Relaxed structures: Fm-3m K2S(110) on Pm-3m BaSnO3(110)

2 cells of K2S(110) on 3 of BaSnO3(110), with [001] along [1-11]; the film is strained by −3.0% and −3.0% in the plane and +2.8% along its normal. The learned potential PET-MAD placed the film on the substrate, for up to three pairs of terminations. DFT then relaxed up to 6 Å on each side of the interface, with the rest of the substrate held and the rest of the film rigid, and the same atoms of each slab alone.

The interface (21 Ba, 28 K, 63 O, 14 S and 21 Sn atoms), relaxed in r2SCAN+rVV10:
147
Lattice="4.1233 5.8312 0 -8.2465 5.8312 0 0 0 51.2" pbc="T T F"
O -6.184 4.471 6.758
O -2.061 4.47 6.758
O 2.063 4.471 6.758
Ba -4.122 5.684 7.767
Ba 0.001 5.684 7.767
Ba -4.122 11.515 7.767
O 0.001 2.621 7.911
O -4.122 8.452 7.911
O 0.001 8.452 7.911
Sn -2.06 2.974 8.008
Sn 2.063 2.974 8.008
Sn -2.06 8.805 8.008
O -6.185 7.136 9.206
O -2.061 7.136 9.206
O 2.062 7.136 9.206
O -2.065 4.23 9.579
O 2.058 4.23 9.579
O -2.065 10.061 9.579
O -0.001 0.017 10.838
Sn -6.185 5.826 10.842
O -4.124 5.848 10.838
Sn -2.062 5.826 10.842
O -0.001 5.848 10.838
Sn 2.061 5.826 10.842
Ba -0.002 2.889 10.888
Ba -4.126 8.72 10.888
Ba -0.003 8.72 10.888
O -2.062 1.458 12.311
O -6.185 4.373 12.311
O -2.062 4.373 12.311
O 2.062 4.373 12.311
O -6.185 7.289 12.311
O -2.062 7.289 12.311
Ba 0 0 13.768
O -4.123 2.916 13.768
Sn -2.062 2.916 13.768
O 0 2.916 13.768
Sn 2.062 2.916 13.768
Ba -4.123 5.831 13.768
Ba 0 5.831 13.768
O -4.123 8.747 13.768
Sn -2.062 8.747 13.768
O -2.062 1.458 15.226
O -6.185 4.373 15.226
O -2.062 4.373 15.226
O 2.062 4.373 15.226
O -6.185 7.289 15.226
O -2.062 7.289 15.226
O 0 0 16.684
Ba -4.123 2.916 16.684
Ba 0 2.916 16.684
Sn -6.185 5.831 16.684
O -4.123 5.831 16.684
Sn -2.062 5.831 16.684
O 0 5.831 16.684
Sn 2.062 5.831 16.684
Ba -4.123 8.747 16.684
O -2.062 1.458 18.142
O -6.185 4.373 18.142
O -2.062 4.373 18.142
O 2.062 4.373 18.142
O -6.185 7.289 18.142
O -2.062 7.289 18.142
Ba 0 0 19.6
O -4.123 2.916 19.6
Sn -2.062 2.916 19.6
O 0 2.916 19.6
Sn 2.062 2.916 19.6
Ba -4.123 5.831 19.6
Ba 0 5.831 19.6
O -4.123 8.747 19.6
Sn -2.062 8.747 19.6
O -2.062 1.458 21.057
O -6.185 4.373 21.057
O -2.062 4.373 21.057
O 2.062 4.373 21.057
O -6.185 7.289 21.057
O -2.062 7.289 21.057
Ba -0.002 2.918 22.46
Sn -6.166 5.804 22.505
O 0.004 5.846 22.545
Sn 2.063 5.83 22.523
O 4.119 5.828 22.518
O -4.12 5.852 22.464
Sn -2.078 5.857 22.516
Ba -4.078 8.735 22.545
Ba -0.04 8.754 22.526
O -2.112 4.36 23.859
O -2.026 10.138 23.903
O -6.153 7.23 23.956
O 2.056 4.427 24.056
O -2.108 7.242 24.075
O 2.108 7.218 24.055
Sn -2.061 2.97 25.291
O 0.003 2.963 25.266
Sn -6.187 8.686 25.326
Ba -8.126 5.829 25.41
O 0.029 8.571 25.369
O -4.157 8.861 25.402
Ba -0.104 5.827 25.469
Ba -4.118 5.778 25.589
Sn -2.054 8.783 25.569
O -6.121 4.574 26.713
O -2.054 4.2 26.785
O -6.319 7.718 27.001
S -2.076 7.248 27.58
S 2.301 5.906 28.058
K -0.082 3.398 28.16
K -3.569 2.836 28.312
K -4.477 8.92 28.257
K -6.787 5.955 28.612
K -2.561 6.883 30.653
K 1.375 4.306 31.035
K -0.733 1.162 31.053
S -1.728 3.999 31.108
S -5.747 7.183 31.145
K -4.76 4.251 31.334
K -2.703 2.705 33.748
K -6.826 5.621 33.748
K -0.688 5.559 33.748
S 2.429 5.592 33.749
K -4.811 8.475 33.748
S -1.694 8.508 33.749
K -0.688 1.186 36.425
K -4.811 4.101 36.425
S -1.694 4.134 36.426
K 1.42 4.163 36.425
S -5.818 7.05 36.426
K -2.703 7.079 36.425
K -2.703 2.705 39.102
K -6.826 5.621 39.102
K -0.688 5.559 39.102
S 2.429 5.592 39.103
K -4.811 8.475 39.102
S -1.694 8.508 39.103
K -0.682 1.194 41.731
K -4.805 4.11 41.731
K 1.418 4.159 41.728
K -2.706 7.075 41.728
S -1.696 4.135 41.836
S -5.819 7.051 41.836
S 2.43 5.588 44.282
S -1.693 8.503 44.282
K -2.764 2.615 44.442
K -6.887 5.531 44.442
K -0.628 5.64 44.45
K -4.752 8.556 44.45

The strained slab of Fm-3m K2S(110) alone (28 K and 14 S atoms), relaxed in r2SCAN+rVV10:
42
Lattice="4.1233 5.8312 0 -8.2465 5.8312 0 0 0 30.24" pbc="T T F"
K -2.752 2.602 7.121
K -6.866 5.505 7.112
K -0.607 5.615 7.095
K -4.737 8.547 7.115
S 2.451 5.582 7.272
S -1.679 8.475 7.272
S -1.675 4.122 9.717
S -5.802 7.035 9.716
K -0.659 1.183 9.815
K -4.784 4.097 9.813
K 1.438 4.145 9.824
K -2.693 7.049 9.818
K -2.68 2.693 12.443
K -0.665 5.546 12.443
K -6.803 5.608 12.443
S 2.452 5.579 12.444
K -4.788 8.462 12.443
S -1.671 8.495 12.444
K -0.664 1.173 15.12
K -4.788 4.089 15.12
S -1.671 4.122 15.121
K 1.443 4.15 15.12
S -5.794 7.037 15.121
K -2.68 7.066 15.12
K -2.68 2.693 17.797
K -0.665 5.546 17.797
K -6.803 5.608 17.797
S 2.452 5.579 17.798
K -4.788 8.462 17.797
S -1.671 8.495 17.798
K -0.658 1.181 20.426
K -4.782 4.097 20.426
K 1.441 4.147 20.423
K -2.682 7.062 20.423
S -1.673 4.123 20.531
S -5.796 7.038 20.531
S 2.454 5.575 22.977
S -1.67 8.491 22.977
K -2.74 2.603 23.137
K -6.864 5.518 23.137
K -0.605 5.628 23.145
K -4.728 8.543 23.145
